Relaxed structures: Pt5GaBi

In Pt5GaBi, one Bi atom in 4 was replaced by As or Pb. All runs used one cell of 28 atoms, in which the atoms and the lattice relaxed.

Pt5GaBi (P4/mmm), relaxed in TM (VASP):
{"group": "P4/mmm", "cell": {"a": 3.939, "c": 7.765}, "sites": [["Bi", "1b", 0, 0, 0.5], ["Ga", "1c", 0.5, 0.5, 0], ["Pt", "1a", 0, 0, 0], ["Pt", "4i", 0, 0.5, 0.244]]}

Pt5GaBi (P4/mmm), relaxed in r2SCAN+SOC (our DFT code):
{"group": "P4/mmm", "cell": {"a": 3.958, "c": 7.799}, "sites": [["Bi", "1b", 0, 0, 0.5], ["Ga", "1c", 0.5, 0.5, 0], ["Pt", "1a", 0, 0, 0], ["Pt", "4i", 0, 0.5, 0.2425]]}

Pt5GaBi (P4/mmm), relaxed in HSEsol (our DFT code):
{"group": "P4/mmm", "cell": {"a": 3.939, "c": 7.594}, "sites": [["Bi", "1b", 0, 0, 0.5], ["Ga", "1c", 0.5, 0.5, 0], ["Pt", "1a", 0, 0, 0], ["Pt", "4i", 0, 0.5, 0.2472]]}

As substituting for Bi in Pt5GaBi (P4/mmm), 1 in 4, relaxed in r2SCAN (our DFT code):
{"group": "I4/mmm", "cell": {"a": 7.934, "c": 15.186}, "sites": [["As", "2a", 0, 0, 0], ["Bi", "2b", 0, 0, 0.5], ["Bi", "4c", 0, 0.5, 0], ["Ga", "8f", 0.25, 0.25, 0.25], ["Pt", "4d", 0, 0.5, 0.25], ["Pt", "4e", 0, 0, 0.2461], ["Pt", "16n", 0, 0.2455, 0.1201], ["Pt", "16n", 0, 0.2501, 0.3707]]}

As substituting for Bi in Pt5GaBi (P4/mmm), 1 in 4, relaxed in PBEsol (our DFT code):
{"group": "I4/mmm", "cell": {"a": 7.876, "c": 15.193}, "sites": [["As", "2a", 0, 0, 0], ["Bi", "2b", 0, 0, 0.5], ["Bi", "4c", 0, 0.5, 0], ["Ga", "8f", 0.25, 0.25, 0.25], ["Pt", "4d", 0, 0.5, 0.25], ["Pt", "4e", 0, 0, 0.246], ["Pt", "16n", 0, 0.2457, 0.1202], ["Pt", "16n", 0, 0.25, 0.3707]]}

As substituting for Bi in Pt5GaBi (P4/mmm), 1 in 4, relaxed in TM (VASP):
{"group": "I4/mmm", "cell": {"a": 7.885, "c": 15.159}, "sites": [["As", "2a", 0, 0, 0], ["Bi", "2b", 0, 0, 0.5], ["Bi", "4c", 0, 0.5, 0], ["Ga", "8f", 0.25, 0.25, 0.25], ["Pt", "4d", 0, 0.5, 0.25], ["Pt", "4e", 0, 0, 0.2463], ["Pt", "16n", 0, 0.2453, 0.12], ["Pt", "16n", 0, 0.2501, 0.3711]]}

As substituting for Bi in Pt5GaBi (P4/mmm), 1 in 4, relaxed in r2SCAN+SOC (our DFT code):
{"group": "I4/mmm", "cell": {"a": 7.914, "c": 15.257}, "sites": [["As", "2a", 0, 0, 0], ["Bi", "2b", 0, 0, 0.5], ["Bi", "4c", 0, 0.5, 0], ["Ga", "8f", 0.25, 0.25, 0.25], ["Pt", "4d", 0, 0.5, 0.25], ["Pt", "4e", 0, 0, 0.2458], ["Pt", "16n", 0, 0.2456, 0.1205], ["Pt", "16n", 0, 0.2499, 0.3702]]}

As substituting for Bi in Pt5GaBi (P4/mmm), 1 in 4, relaxed in HSE06 (our DFT code):
{"group": "I4/mmm", "cell": {"a": 7.941, "c": 14.994}, "sites": [["As", "2a", 0, 0, 0], ["Bi", "2b", 0, 0, 0.5], ["Bi", "4c", 0, 0.5, 0], ["Ga", "8f", 0.25, 0.25, 0.25], ["Pt", "4d", 0, 0.5, 0.25], ["Pt", "4e", 0, 0, 0.2464], ["Pt", "16n", 0, 0.2449, 0.1185], ["Pt", "16n", 0, 0.2502, 0.3724]]}

As substituting for Bi in Pt5GaBi (P4/mmm), 1 in 4, relaxed in HSEsol (our DFT code):
{"group": "I4/mmm", "cell": {"a": 7.871, "c": 14.901}, "sites": [["As", "2a", 0, 0, 0], ["Bi", "2b", 0, 0, 0.5], ["Bi", "4c", 0, 0.5, 0], ["Ga", "8f", 0.25, 0.25, 0.25], ["Pt", "4d", 0, 0.5, 0.25], ["Pt", "4e", 0, 0, 0.2465], ["Pt", "16n", 0, 0.2451, 0.1186], ["Pt", "16n", 0, 0.2502, 0.3724]]}

Pb substituting for Bi in Pt5GaBi (P4/mmm), 1 in 4, relaxed in r2SCAN (our DFT code):
{"group": "I4/mmm", "cell": {"a": 7.927, "c": 15.522}, "sites": [["Bi", "2b", 0, 0, 0.5], ["Bi", "4c", 0, 0.5, 0], ["Ga", "8f", 0.25, 0.25, 0.25], ["Pb", "2a", 0, 0, 0], ["Pt", "4d", 0, 0.5, 0.25], ["Pt", "4e", 0, 0, 0.2502], ["Pt", "16n", 0, 0.2493, 0.1283], ["Pt", "16n", 0, 0.2501, 0.3721]]}

Pb substituting for Bi in Pt5GaBi (P4/mmm), 1 in 4, relaxed in PBEsol (our DFT code):
{"group": "I4/mmm", "cell": {"a": 7.87, "c": 15.522}, "sites": [["Bi", "2b", 0, 0, 0.5], ["Bi", "4c", 0, 0.5, 0], ["Ga", "8f", 0.25, 0.25, 0.25], ["Pb", "2a", 0, 0, 0], ["Pt", "4d", 0, 0.5, 0.25], ["Pt", "4e", 0, 0, 0.2501], ["Pt", "16n", 0, 0.2494, 0.1283], ["Pt", "16n", 0, 0.25, 0.3719]]}

Pb substituting for Bi in Pt5GaBi (P4/mmm), 1 in 4, relaxed in TM (VASP):
{"group": "I4/mmm", "cell": {"a": 7.87, "c": 15.535}, "sites": [["Bi", "2b", 0, 0, 0.5], ["Bi", "4c", 0, 0.5, 0], ["Ga", "8f", 0.25, 0.25, 0.25], ["Pb", "2a", 0, 0, 0], ["Pt", "4d", 0, 0.5, 0.25], ["Pt", "4e", 0, 0, 0.2501], ["Pt", "16n", 0, 0.2494, 0.1282], ["Pt", "16n", 0, 0.25, 0.3721]]}

Pb substituting for Bi in Pt5GaBi (P4/mmm), 1 in 4, relaxed in r2SCAN+SOC (our DFT code):
{"group": "I4/mmm", "cell": {"a": 7.908, "c": 15.578}, "sites": [["Bi", "2b", 0, 0, 0.5], ["Bi", "4c", 0, 0.5, 0], ["Ga", "8f", 0.25, 0.25, 0.25], ["Pb", "2a", 0, 0, 0], ["Pt", "4d", 0, 0.5, 0.25], ["Pt", "4e", 0, 0, 0.25], ["Pt", "16n", 0, 0.2493, 0.1285], ["Pt", "16n", 0, 0.25, 0.3714]]}

Pb substituting for Bi in Pt5GaBi (P4/mmm), 1 in 4, relaxed in HSE06 (our DFT code):
{"group": "I4/mmm", "cell": {"a": 7.921, "c": 15.384}, "sites": [["Bi", "2b", 0, 0, 0.5], ["Bi", "4c", 0, 0.5, 0], ["Ga", "8f", 0.25, 0.25, 0.25], ["Pb", "2a", 0, 0, 0], ["Pt", "4d", 0, 0.5, 0.25], ["Pt", "4e", 0, 0, 0.2503], ["Pt", "16n", 0, 0.2494, 0.1271], ["Pt", "16n", 0, 0.25, 0.3737]]}

Pb substituting for Bi in Pt5GaBi (P4/mmm), 1 in 4, relaxed in HSEsol (our DFT code):
{"group": "I4/mmm", "cell": {"a": 7.85, "c": 15.281}, "sites": [["Bi", "2b", 0, 0, 0.5], ["Bi", "4c", 0, 0.5, 0], ["Ga", "8f", 0.25, 0.25, 0.25], ["Pb", "2a", 0, 0, 0], ["Pt", "4d", 0, 0.5, 0.25], ["Pt", "4e", 0, 0, 0.2503], ["Pt", "16n", 0, 0.2494, 0.127], ["Pt", "16n", 0, 0.25, 0.3737]]}
